Relaxed structures: Pmc21 ScAlN2(010) [wurtzite (10-10)] on P-6m2 InSe(0001)

4 cells of ScAlN2(010) on 5 of InSe(0001), with [100] along [1-100]; the film is strained by +5.0% and +2.0% in the plane and −3.5% along its normal. The learned potential PET-MAD placed the film on the substrate, for up to three pairs of terminations. DFT then relaxed up to 6 Å on each side of the interface, with the rest of the substrate held and the rest of the film rigid, and the same atoms of each slab alone.

The strained slab of Pmc21 ScAlN2(010) [wurtzite (10-10)] alone (32 Al, 64 N and 32 Sc atoms), relaxed in r2SCAN+rVV10:
128
Lattice="0 6.9732 0 -10.0649 -3.4866 0 0 0 33.6" pbc="T T F"
Sc -8.017 -0.642 6.529
Sc -2.985 -0.642 6.529
Sc -8.017 2.845 6.529
Sc -2.985 2.845 6.529
N -10.046 -0.642 6.569
N -5.013 -0.642 6.569
N -10.046 2.845 6.569
N -5.013 2.845 6.569
Al -5.492 1.101 7.302
Al -0.459 1.101 7.302
Al -5.492 4.588 7.302
Al -0.459 4.588 7.302
N -7.415 -2.385 7.409
N -7.416 1.101 7.409
N -2.383 1.101 7.409
N -2.383 4.588 7.409
N -9.935 -2.385 9.109
N -9.935 1.101 9.109
N -4.902 1.101 9.109
N -4.903 4.588 9.109
Al -8.059 -2.385 9.197
Al -8.059 1.101 9.197
Al -3.026 1.101 9.197
Al -3.026 4.588 9.197
N -7.624 -0.642 10.022
N -2.591 -0.642 10.022
N -7.624 2.845 10.021
N -2.591 2.845 10.022
Sc -5.444 -0.642 10.06
Sc -5.444 2.845 10.06
Sc -0.411 2.845 10.06
Sc -0.411 6.331 10.06
Sc -7.963 -0.644 12.124
Sc -2.93 -0.644 12.124
Sc -7.963 2.843 12.124
Sc -2.93 2.843 12.124
N -5.113 -0.641 12.16
N -5.113 2.845 12.16
N -0.081 2.845 12.16
N -0.081 6.332 12.16
Al -5.533 1.097 13.014
Al -0.5 1.097 13.014
Al -5.533 4.583 13.014
Al -0.5 4.583 13.014
N -7.415 -2.388 13.114
N -7.415 1.099 13.114
N -2.383 1.099 13.114
N -2.383 4.585 13.114
N -9.931 -2.387 14.775
N -9.931 1.1 14.775
N -4.899 1.1 14.775
N -4.899 4.586 14.775
Al -8.048 -2.391 14.875
Al -8.048 1.096 14.875
Al -3.015 1.096 14.875
Al -3.015 4.582 14.875
N -7.631 -0.64 15.73
N -2.598 -0.639 15.73
N -7.631 2.847 15.73
N -2.598 2.847 15.73
Sc -5.445 -0.644 15.765
Sc -5.445 2.843 15.765
Sc -0.412 2.843 15.765
Sc -0.412 6.33 15.765
Sc -7.963 -0.644 17.835
Sc -2.93 -0.644 17.835
Sc -7.963 2.843 17.835
Sc -2.93 2.843 17.835
N -5.113 -0.641 17.871
N -5.113 2.845 17.871
N -0.081 2.845 17.871
N -0.081 6.332 17.871
Al -5.533 1.097 18.726
Al -0.5 1.097 18.726
Al -5.533 4.583 18.726
Al -0.5 4.583 18.726
N -7.415 -2.388 18.825
N -7.415 1.099 18.825
N -2.383 1.099 18.825
N -2.383 4.585 18.825
N -9.931 -2.387 20.486
N -9.931 1.1 20.486
N -4.899 1.1 20.486
N -4.899 4.586 20.486
Al -8.048 -2.391 20.587
Al -8.048 1.096 20.587
Al -3.015 1.096 20.587
Al -3.015 4.582 20.587
N -7.631 -0.64 21.442
N -2.598 -0.639 21.442
N -7.631 2.847 21.442
N -2.598 2.847 21.442
Sc -5.445 -0.644 21.477
Sc -5.445 2.843 21.477
Sc -0.412 2.843 21.477
Sc -0.412 6.33 21.477
Sc -7.958 -0.64 23.542
Sc -2.926 -0.64 23.542
Sc -7.958 2.846 23.542
Sc -2.926 2.846 23.542
N -5.109 -0.641 23.581
N -5.109 2.845 23.581
N -0.076 2.845 23.581
N -0.076 6.332 23.581
Al -5.532 1.103 24.396
Al -0.499 1.103 24.396
Al -5.532 4.589 24.396
Al -0.499 4.589 24.396
N -7.406 -2.384 24.491
N -7.406 1.103 24.491
N -2.374 1.103 24.491
N -2.374 4.59 24.491
N -9.919 -2.385 26.178
N -9.919 1.102 26.178
N -4.887 1.102 26.178
N -4.887 4.588 26.178
Al -7.998 -2.385 26.297
Al -7.998 1.101 26.297
Al -2.966 1.101 26.297
Al -2.966 4.588 26.297
N -7.533 -0.643 27.03
Sc -5.504 -0.641 27.042
N -2.5 -0.643 27.03
N -7.533 2.844 27.03
Sc -5.504 2.846 27.042
N -2.5 2.844 27.03
Sc -0.472 2.846 27.042
Sc -0.472 6.332 27.042
